Relaxed structures: F-43m InSb(100) on P4mm BaTiO3(100)

4 cells of InSb(100) on 5 of BaTiO3(100), with [01-1] along [02-1]; the film is strained by −2.2% and −3.7% in the plane and +3.4% along its normal. The learned potential PET-MAD placed the film on the substrate, for up to three pairs of terminations. DFT then relaxed up to 6 Å on each side of the interface, with the rest of the substrate held and the rest of the film rigid, and the same atoms of each slab alone.

The interface (25 Ba, 28 In, 75 O, 28 Sb and 25 Ti atoms), relaxed in r2SCAN+rVV10:
181
Lattice="-7.9523 4.0379 0 -3.9762 -8.0758 0 0 0 56" pbc="T T F"
Ba -3.967 -8.055 7.502
O -5.971 -6.108 7.457
Ba -7.943 -4.018 7.502
Ba -3.967 -4.018 7.502
O -9.947 -2.07 7.457
O -5.971 -2.07 7.457
O -1.995 -2.07 7.457
Ba -7.943 0.02 7.502
Ba -3.966 0.02 7.502
O -5.971 1.968 7.457
Ti -5.949 -6.001 9.35
Ti -9.925 -1.964 9.35
Ti -5.949 -1.964 9.35
Ti -1.972 -1.964 9.35
Ti -5.949 2.074 9.35
O -3.985 -6.096 9.367
O -9.943 -4.107 9.36
O -5.966 -4.107 9.36
O -7.961 -2.058 9.367
O -3.985 -2.058 9.367
O -9.943 -0.069 9.36
O -5.966 -0.069 9.36
O -1.99 -0.069 9.36
O -7.961 1.98 9.367
O -3.985 1.98 9.367
Ba -3.973 -8.062 11.407
O -5.966 -6.103 11.397
Ba -7.949 -4.024 11.407
Ba -3.973 -4.024 11.407
O -9.943 -2.065 11.397
O -5.966 -2.065 11.397
O -1.99 -2.065 11.397
Ba -7.949 0.014 11.407
Ba -3.973 0.014 11.407
O -5.966 1.973 11.397
O -3.976 -6.101 13.367
Ti -5.964 -5.989 13.367
O -9.94 -4.123 13.367
O -5.964 -4.123 13.367
O -7.952 -2.064 13.367
O -3.976 -2.063 13.367
Ti -9.94 -1.951 13.367
Ti -5.964 -1.951 13.367
Ti -1.988 -1.951 13.367
O -9.94 -0.085 13.367
O -5.964 -0.085 13.367
O -1.988 -0.085 13.367
O -7.952 1.974 13.367
O -3.976 1.974 13.367
Ti -5.964 2.087 13.367
Ba -3.976 -8.063 15.356
O -5.964 -6.101 15.356
Ba -7.952 -4.025 15.356
Ba -3.976 -4.025 15.356
O -9.94 -2.064 15.356
O -5.964 -2.063 15.356
O -1.988 -2.063 15.356
Ba -7.952 0.013 15.356
Ba -3.976 0.013 15.356
O -5.964 1.974 15.356
O -3.976 -6.101 17.344
Ti -5.964 -5.989 17.344
O -9.94 -4.123 17.344
O -5.964 -4.123 17.344
O -7.952 -2.064 17.344
O -3.976 -2.063 17.344
Ti -9.94 -1.951 17.344
Ti -5.964 -1.951 17.344
Ti -1.988 -1.951 17.344
O -9.94 -0.085 17.344
O -5.964 -0.085 17.344
O -1.988 -0.085 17.344
O -7.952 1.974 17.344
O -3.976 1.974 17.344
Ti -5.964 2.087 17.344
Ba -3.976 -8.063 19.332
O -5.964 -6.101 19.332
Ba -7.952 -4.025 19.332
Ba -3.976 -4.025 19.332
O -9.94 -2.064 19.332
O -5.964 -2.063 19.332
O -1.988 -2.063 19.332
Ba -7.952 0.013 19.332
Ba -3.976 0.013 19.332
O -5.964 1.974 19.332
O -3.94 -6.113 21.323
Ti -6.025 -6 21.297
O -9.92 -4.126 21.33
O -5.949 -4.143 21.316
O -7.914 -2.07 21.321
O -3.942 -2.077 21.334
Ti -6.012 -1.952 21.279
Ti -9.987 -1.924 21.304
Ti -2.043 -1.946 21.312
O -9.922 -0.085 21.301
O -5.951 -0.112 21.321
O -1.986 -0.088 21.33
O -7.91 1.98 21.309
O -3.934 1.961 21.325
Ti -6.03 2.109 21.32
Ba -4.001 -4.091 23.346
Ba -7.958 -4.035 23.28
O -5.938 -2.103 23.32
O -1.899 -2.099 23.284
O -9.935 -1.999 23.307
O -5.959 1.964 23.318
Ba -4.016 -8.026 23.355
O -5.946 -6.098 23.356
Ba -7.912 0.041 23.364
Ba -4.065 -0.013 23.359
O -9.941 -4.009 25.116
O -3.903 -2.121 25.122
O -1.995 -0.122 25.149
O -7.877 -2.17 25.163
Ti -6.059 -2.092 25.194
Ti -2.123 -1.97 25.177
Ti -9.899 -1.862 25.22
Ti -6.193 -6.138 25.268
O -9.818 -0.041 25.27
O -3.998 1.974 25.265
Ti -5.993 2.335 25.271
O -3.783 -6.002 25.513
O -5.882 -4.22 25.491
O -5.986 -0.302 25.54
O -7.824 1.911 25.466
In -4.522 -4.794 27.296
In -7.23 0.512 27.274
Sb -2.009 0.978 28.112
Sb -5.808 2.834 28.161
Sb -3.495 -2.444 28.274
Sb -8.494 -1.732 28.263
In -5.984 -2.117 29.75
In -7.895 3.932 29.713
In -3.897 1.896 29.978
In -9.948 -0.062 30.065
Sb -6.912 -4.089 31.566
Sb -10.981 -2.176 31.577
Sb -5.005 -0.138 31.556
Sb -8.874 2.019 31.581
In -4.961 -5.134 33.262
In -8.937 -3.115 33.262
In -2.973 -1.096 33.262
In -6.949 0.923 33.262
Sb -3.968 -3.115 34.939
Sb -7.944 -1.096 34.939
Sb -1.98 0.923 34.939
Sb -5.956 2.942 34.939
In -5.955 -2.105 36.636
In -9.931 -0.086 36.636
In -3.967 1.933 36.636
In -7.943 3.951 36.636
Sb -6.95 -4.124 38.313
Sb -10.926 -2.105 38.313
Sb -4.962 -0.086 38.313
Sb -8.938 1.933 38.313
In -4.961 -5.134 40.01
In -8.937 -3.115 40.01
In -2.973 -1.096 40.01
In -6.949 0.923 40.01
Sb -3.968 -3.115 41.687
Sb -7.944 -1.096 41.687
Sb -1.98 0.923 41.687
Sb -5.956 2.942 41.687
In -5.955 -2.105 43.384
In -9.931 -0.086 43.384
In -3.967 1.933 43.384
In -7.943 3.951 43.384
Sb -6.934 -4.112 45.041
Sb -10.933 -2.121 45.041
Sb -4.969 -0.102 45.041
Sb -8.922 1.945 45.041
In -4.957 -5.14 46.777
In -8.936 -3.12 46.766
In -2.972 -1.101 46.766
In -6.945 0.917 46.777
Sb -3.549 -3.319 48.5
In -5.95 -2.123 48.537
Sb -8.339 -0.907 48.501
Sb -2.375 1.112 48.501
Sb -5.537 2.737 48.5
In -7.938 3.934 48.537

The strained slab of F-43m InSb(100) alone (28 In and 28 Sb atoms), relaxed in r2SCAN+rVV10:
56
Lattice="-7.9523 4.0379 0 -3.9762 -8.0758 0 0 0 33.6" pbc="T T F"
In -4.96 -5.129 6.457
In -6.947 0.928 6.457
Sb -9.711 -4.697 6.563
Sb -3.747 -2.678 6.564
Sb -8.16 -1.522 6.563
Sb -2.196 0.497 6.564
In -5.954 -2.1 8.34
In -9.93 -0.082 8.346
In -3.966 1.938 8.346
In -7.942 3.956 8.34
Sb -6.931 -4.126 10.044
Sb -10.939 -2.095 10.044
Sb -4.975 -0.076 10.044
Sb -8.92 1.931 10.044
In -4.96 -5.131 11.74
In -8.936 -3.112 11.74
In -2.972 -1.093 11.74
In -6.948 0.925 11.74
Sb -3.966 -3.113 13.417
Sb -7.943 -1.094 13.417
Sb -1.978 0.925 13.417
Sb -5.955 2.944 13.417
In -5.954 -2.103 15.114
In -9.93 -0.084 15.114
In -3.966 1.935 15.114
In -7.942 3.954 15.114
Sb -6.949 -4.122 16.791
Sb -10.925 -2.103 16.791
Sb -4.96 -0.084 16.791
Sb -8.937 1.935 16.791
In -4.96 -5.131 18.488
In -8.936 -3.112 18.488
In -2.972 -1.093 18.488
In -6.948 0.925 18.488
Sb -3.966 -3.113 20.165
Sb -7.943 -1.094 20.165
Sb -1.978 0.925 20.165
Sb -5.955 2.944 20.165
In -5.954 -2.103 21.862
In -9.93 -0.084 21.862
In -3.966 1.935 21.862
In -7.942 3.954 21.862
Sb -6.933 -4.11 23.519
Sb -10.932 -2.119 23.519
Sb -4.968 -0.1 23.519
Sb -8.921 1.947 23.519
In -8.935 -3.118 25.244
In -2.97 -1.099 25.244
In -4.955 -5.138 25.255
In -6.944 0.919 25.255
Sb -3.548 -3.317 26.978
In -5.949 -2.121 27.015
Sb -8.338 -0.905 26.979
Sb -2.374 1.114 26.979
Sb -5.536 2.74 26.978
In -7.937 3.936 27.015

The interface (25 Ba, 28 In, 75 O, 28 Sb and 25 Ti atoms), relaxed in r2SCAN+rVV10:
181
Lattice="-7.9523 4.0379 0 -3.9762 -8.0758 0 0 0 56" pbc="T T F"
Ba -3.967 -8.055 6.603
O -5.971 -6.108 6.558
Ba -7.943 -4.018 6.603
Ba -3.967 -4.018 6.603
O -9.947 -2.07 6.558
O -5.971 -2.07 6.558
O -1.995 -2.07 6.558
Ba -7.943 0.02 6.603
Ba -3.966 0.02 6.603
O -5.971 1.968 6.558
O -3.985 -6.096 8.469
Ti -5.949 -6.001 8.451
O -9.943 -4.107 8.461
O -5.966 -4.107 8.461
O -7.961 -2.058 8.469
O -3.985 -2.058 8.469
Ti -9.925 -1.964 8.451
Ti -5.949 -1.964 8.451
Ti -1.972 -1.964 8.451
O -9.943 -0.069 8.461
O -5.966 -0.069 8.461
O -1.99 -0.069 8.461
O -7.961 1.98 8.469
O -3.985 1.98 8.469
Ti -5.949 2.074 8.451
Ba -3.973 -8.062 10.508
O -5.966 -6.103 10.498
Ba -7.949 -4.024 10.508
Ba -3.973 -4.024 10.508
O -9.943 -2.065 10.498
O -5.966 -2.065 10.498
O -1.99 -2.065 10.498
Ba -7.949 0.014 10.508
Ba -3.973 0.014 10.508
O -5.966 1.973 10.498
O -3.976 -6.101 12.469
Ti -5.964 -5.989 12.469
O -9.94 -4.123 12.469
O -5.964 -4.123 12.469
O -7.952 -2.064 12.469
O -3.976 -2.063 12.469
Ti -9.94 -1.951 12.469
Ti -5.964 -1.951 12.469
Ti -1.988 -1.951 12.469
O -9.94 -0.085 12.469
O -5.964 -0.085 12.469
O -1.988 -0.085 12.469
O -7.952 1.974 12.469
O -3.976 1.974 12.469
Ti -5.964 2.087 12.469
Ba -3.976 -8.063 14.457
O -5.964 -6.101 14.457
Ba -7.952 -4.025 14.457
Ba -3.976 -4.025 14.457
O -9.94 -2.064 14.457
O -5.964 -2.063 14.457
O -1.988 -2.063 14.457
Ba -7.952 0.013 14.457
Ba -3.976 0.013 14.457
O -5.964 1.974 14.457
O -3.976 -6.101 16.445
Ti -5.964 -5.989 16.445
O -9.94 -4.123 16.445
O -5.964 -4.123 16.445
O -7.952 -2.064 16.445
O -3.976 -2.063 16.445
Ti -9.94 -1.951 16.445
Ti -5.964 -1.951 16.445
Ti -1.988 -1.951 16.445
O -9.94 -0.085 16.445
O -5.964 -0.085 16.445
O -1.988 -0.085 16.445
O -7.952 1.974 16.445
O -3.976 1.974 16.445
Ti -5.964 2.087 16.445
Ba -3.976 -8.063 18.433
O -5.964 -6.101 18.433
Ba -7.952 -4.025 18.433
Ba -3.976 -4.025 18.433
O -9.94 -2.064 18.433
O -5.964 -2.063 18.433
O -1.988 -2.063 18.433
Ba -7.952 0.013 18.433
Ba -3.976 0.013 18.433
O -5.964 1.974 18.433
O -3.975 -6.108 20.44
Ti -5.951 -6.002 20.381
O -9.948 -4.125 20.431
O -5.962 -4.125 20.44
O -7.948 -2.077 20.439
O -3.988 -2.076 20.436
Ti -9.932 -1.964 20.355
Ti -5.954 -1.972 20.355
Ti -1.99 -1.963 20.363
O -9.949 -0.092 20.448
O -1.998 -0.092 20.447
O -7.982 1.957 20.448
O -3.992 1.96 20.435
Ti -5.957 2.067 20.38
O -5.974 -0.1 20.455
Ba -7.942 -4.074 22.369
Ba -11.922 -4.04 22.384
Ba -7.967 -0.004 22.44
Ba -3.999 0.019 22.439
O -5.987 1.981 22.439
O -5.976 -6.088 22.453
Ba -3.947 -4.051 22.453
O -9.909 -2.076 22.459
O -5.934 -2.125 22.502
O -2.063 -2.072 22.494
Ti -5.876 -6.05 24.328
O -3.97 -6.121 24.347
Ti -5.977 -2.123 24.327
Ti -9.968 -2.047 24.283
Ti -1.932 -1.833 24.323
O -6.004 -0.153 24.312
Ti -5.966 2.119 24.314
O -2.033 -0.031 24.411
O -8.023 1.997 24.406
O -8.011 -6 24.471
O -9.982 -4.119 24.486
O -5.988 -4.146 24.53
O -7.927 -2.291 24.541
O -9.831 -0.243 24.557
O -4.003 -2.123 24.683
In -7.931 -4.194 26.068
Sb -6.087 0.136 26.406
In -8.878 0.458 26.573
In -3.525 -2.106 26.938
Sb -5.297 -6.298 27.265
In -10.557 -3.54 27.817
Sb -5.092 -3.818 28.691
Sb -9.057 -1.418 28.848
Sb -3.037 0.154 28.823
Sb -7.214 2.034 28.872
In -7.104 -2.683 30.468
In -5.051 1.356 30.506
In -3.145 -4.675 30.568
In -1.046 -0.721 30.592
Sb -4.054 -6.748 32.214
Sb -8.03 -4.729 32.214
Sb -2.066 -2.71 32.214
Sb -6.042 -0.691 32.214
In -6.041 -5.738 33.911
In -10.017 -3.719 33.911
In -4.053 -1.7 33.911
In -8.029 0.319 33.911
Sb -5.048 -3.719 35.588
Sb -9.024 -1.7 35.588
Sb -3.06 0.319 35.588
Sb -7.036 2.338 35.588
In -3.059 -4.729 37.285
In -7.035 -2.71 37.285
In -1.071 -0.691 37.285
In -5.047 1.328 37.285
Sb -4.054 -6.748 38.962
Sb -8.03 -4.729 38.962
Sb -2.066 -2.71 38.962
Sb -6.042 -0.691 38.962
In -6.041 -5.738 40.659
In -10.017 -3.719 40.659
In -4.053 -1.7 40.659
In -8.029 0.319 40.659
Sb -5.048 -3.719 42.336
Sb -9.024 -1.7 42.336
Sb -3.06 0.319 42.336
Sb -7.036 2.338 42.336
In -3.04 -4.74 44.023
In -7.052 -2.69 44.022
In -1.087 -0.671 44.022
In -5.028 1.317 44.023
Sb -4.06 -6.744 45.728
Sb -8.032 -4.722 45.71
Sb -2.068 -2.703 45.71
Sb -6.048 -0.687 45.728
In -5.817 -5.263 47.344
In -10.261 -4.202 47.328
In -4.297 -2.183 47.328
In -7.805 0.794 47.344
Sb -5.01 -3.734 49.466
Sb -6.998 2.323 49.466

The strained slab of F-43m InSb(100) alone (28 In and 28 Sb atoms), relaxed in r2SCAN+rVV10:
56
Lattice="-7.9523 4.0379 0 -3.9762 -8.0758 0 0 0 38.4" pbc="T T F"
In -8.594 -5.107 7.503
Sb -6.115 0.399 7.886
In -10.782 -3.174 8.188
In -3.868 -1.702 8.278
In -8.976 0.894 8.486
Sb -5.707 -5.795 8.569
Sb -9.027 -1.633 9.991
Sb -6.622 2.412 9.992
Sb -4.962 -3.629 10.242
Sb -2.809 0.256 10.212
In -2.918 -4.716 11.848
In -7.08 -2.6 11.807
In -0.763 -0.768 11.849
In -4.817 1.328 11.877
Sb -3.898 -6.731 13.527
Sb -7.875 -4.712 13.527
Sb -1.911 -2.693 13.527
Sb -5.887 -0.674 13.527
In -5.886 -5.722 15.224
In -9.862 -3.703 15.224
In -3.898 -1.684 15.224
In -7.874 0.335 15.224
Sb -4.893 -3.703 16.901
Sb -8.869 -1.684 16.901
Sb -2.905 0.335 16.901
Sb -6.881 2.354 16.901
In -2.904 -4.712 18.598
In -6.88 -2.693 18.598
In -0.916 -0.674 18.598
In -4.892 1.345 18.598
Sb -3.898 -6.731 20.275
Sb -7.875 -4.712 20.275
Sb -1.911 -2.693 20.275
Sb -5.887 -0.674 20.275
In -5.886 -5.722 21.972
In -9.862 -3.703 21.972
In -3.898 -1.684 21.972
In -7.874 0.335 21.972
Sb -4.893 -3.703 23.649
Sb -8.869 -1.684 23.649
Sb -2.905 0.335 23.649
Sb -6.881 2.354 23.649
In -2.884 -4.723 25.336
In -6.896 -2.673 25.335
In -0.932 -0.654 25.335
In -4.872 1.334 25.336
Sb -3.905 -6.728 27.042
Sb -7.877 -4.706 27.023
Sb -1.913 -2.687 27.023
Sb -5.893 -0.671 27.042
In -10.106 -4.185 28.641
In -4.141 -2.166 28.641
In -5.662 -5.247 28.658
In -7.65 0.81 28.658
Sb -4.854 -3.718 30.779
Sb -6.843 2.339 30.779

The interface (25 Ba, 28 In, 75 O, 28 Sb and 25 Ti atoms), relaxed in r2SCAN+rVV10:
181
Lattice="-7.9523 4.0379 0 -3.9762 -8.0758 0 0 0 60.48" pbc="T T F"
O -3.88 -6.147 7.624
O -9.894 -4.188 7.646
O -5.917 -4.189 7.646
O -7.856 -2.109 7.624
O -3.88 -2.109 7.624
O -9.893 -0.151 7.646
O -5.917 -0.151 7.646
O -1.941 -0.151 7.646
O -7.856 1.929 7.624
O -3.88 1.929 7.624
Ti -6.04 -5.98 7.756
Ti -10.016 -1.942 7.756
Ti -6.04 -1.942 7.756
Ti -2.064 -1.942 7.756
Ti -6.04 2.096 7.756
O -5.942 -6.109 9.636
Ba -7.971 -4.029 9.557
Ba -3.995 -4.029 9.557
O -9.918 -2.072 9.636
O -5.942 -2.072 9.636
O -1.966 -2.072 9.636
Ba -7.971 0.009 9.557
Ba -3.995 0.009 9.557
Ba -0.019 0.009 9.557
O -5.942 1.966 9.636
O -3.928 -6.114 11.624
Ti -6.033 -5.975 11.641
O -9.921 -4.141 11.626
O -5.945 -4.141 11.626
O -7.904 -2.076 11.624
O -3.928 -2.076 11.624
Ti -10.009 -1.937 11.641
Ti -6.033 -1.937 11.641
Ti -2.057 -1.937 11.641
O -9.921 -0.103 11.626
O -5.945 -0.103 11.626
O -1.969 -0.103 11.626
O -7.904 1.962 11.624
O -3.928 1.962 11.624
Ti -6.033 2.101 11.641
Ba -3.976 -8.063 13.609
O -5.964 -6.101 13.609
Ba -7.952 -4.025 13.609
Ba -3.976 -4.025 13.609
O -9.94 -2.064 13.609
O -5.964 -2.063 13.609
O -1.988 -2.063 13.609
Ba -7.952 0.013 13.609
Ba -3.976 0.013 13.609
O -5.964 1.974 13.609
O -3.976 -6.101 15.598
Ti -5.964 -5.989 15.598
O -9.94 -4.123 15.598
O -5.964 -4.123 15.598
O -7.952 -2.064 15.598
O -3.976 -2.063 15.598
Ti -9.94 -1.951 15.598
Ti -5.964 -1.951 15.598
Ti -1.988 -1.951 15.598
O -9.94 -0.085 15.598
O -5.964 -0.085 15.598
O -1.988 -0.085 15.598
O -7.952 1.974 15.598
O -3.976 1.974 15.598
Ti -5.964 2.087 15.598
Ba -3.976 -8.063 17.586
O -5.964 -6.101 17.586
Ba -7.952 -4.025 17.586
Ba -3.976 -4.025 17.586
O -9.94 -2.064 17.586
O -5.964 -2.063 17.586
O -1.988 -2.063 17.586
Ba -7.952 0.013 17.586
Ba -3.976 0.013 17.586
O -5.964 1.974 17.586
O -3.976 -6.101 19.574
Ti -5.964 -5.989 19.574
O -9.94 -4.123 19.574
O -5.964 -4.123 19.574
O -7.952 -2.064 19.574
O -3.976 -2.063 19.574
Ti -9.94 -1.951 19.574
Ti -5.964 -1.951 19.574
Ti -1.988 -1.951 19.574
O -9.94 -0.085 19.574
O -5.964 -0.085 19.574
O -1.988 -0.085 19.574
O -7.952 1.974 19.574
O -3.976 1.974 19.574
Ti -5.964 2.087 19.574
O -5.959 -6.078 21.538
Ba -7.973 -4.053 21.55
O -9.913 -2.064 21.538
O -2.016 -2.066 21.534
Ba -3.942 0.034 21.55
O -5.961 1.956 21.534
Ba -3.977 -8.058 21.551
Ba -3.943 -4.057 21.55
O -5.962 -2.059 21.604
Ba -7.972 0.042 21.552
Ti -5.953 -1.984 23.448
O -3.967 1.998 23.548
O -3.969 -6.078 23.557
Ti -5.964 -5.985 23.613
O -9.936 -4.099 23.579
O -5.968 -4.066 23.643
O -7.913 -2.082 23.637
Ti -9.908 -1.967 23.616
Ti -1.952 -1.964 23.626
O -9.914 -0.068 23.567
O -5.969 -0.117 23.618
O -1.997 -0.063 23.563
O -7.958 1.992 23.563
Ti -5.949 2.094 23.609
O -4.032 -2.078 23.65
O -5.934 1.956 25.445
Ba -3.978 -8.026 25.486
O -5.965 -6.113 25.468
Ba -3.914 -4.097 25.476
O -9.944 -2.052 25.473
O -1.98 -2.066 25.465
Ba -3.942 0.053 25.482
Ba -7.977 -4.032 25.593
Ba -7.935 0.047 25.557
O -6.074 -2.016 25.936
Sb -5.379 -2.098 27.863
Sb -7.198 2.475 28.558
In -6.972 -1.733 30.151
In -4.474 -3.394 30.48
In -0.659 -0.271 30.54
In -5.413 2.401 30.594
Sb -4.063 -5.911 31.836
Sb -2.224 -2.141 31.887
Sb -7.968 -3.73 31.966
Sb -6.02 0.119 32.066
In -6.009 -4.949 33.649
In -10.057 -2.845 33.645
In -8.086 1.169 33.647
In -3.96 -0.906 33.685
Sb -5.076 -2.873 35.34
Sb -9.052 -0.854 35.34
Sb -3.088 1.165 35.34
Sb -7.064 3.184 35.34
In -3.087 -3.883 37.037
In -7.063 -1.864 37.037
In -1.099 0.155 37.037
In -5.075 2.174 37.037
Sb -4.082 -5.902 38.714
Sb -8.058 -3.883 38.714
Sb -2.094 -1.864 38.714
Sb -6.07 0.155 38.714
In -6.069 -4.892 40.411
In -10.045 -2.873 40.411
In -4.081 -0.854 40.411
In -8.057 1.165 40.411
Sb -5.076 -2.873 42.088
Sb -9.052 -0.854 42.088
Sb -3.088 1.165 42.088
Sb -7.064 3.184 42.088
In -3.087 -3.883 43.785
In -7.063 -1.864 43.785
In -1.099 0.155 43.785
In -5.075 2.174 43.785
Sb -4.082 -5.902 45.462
Sb -8.058 -3.883 45.462
Sb -2.094 -1.864 45.462
Sb -6.07 0.155 45.462
In -6.086 -4.872 47.148
In -10.026 -2.884 47.149
In -4.062 -0.865 47.149
In -8.074 1.185 47.148
Sb -9.054 -0.848 48.836
Sb -3.09 1.171 48.836
Sb -5.082 -2.87 48.855
Sb -7.07 3.187 48.855
In -4.851 -7.446 50.471
In -3.331 -4.365 50.454
In -6.839 -1.389 50.471
In -5.319 1.692 50.454
Sb -4.044 -5.917 52.592
Sb -6.032 0.14 52.592
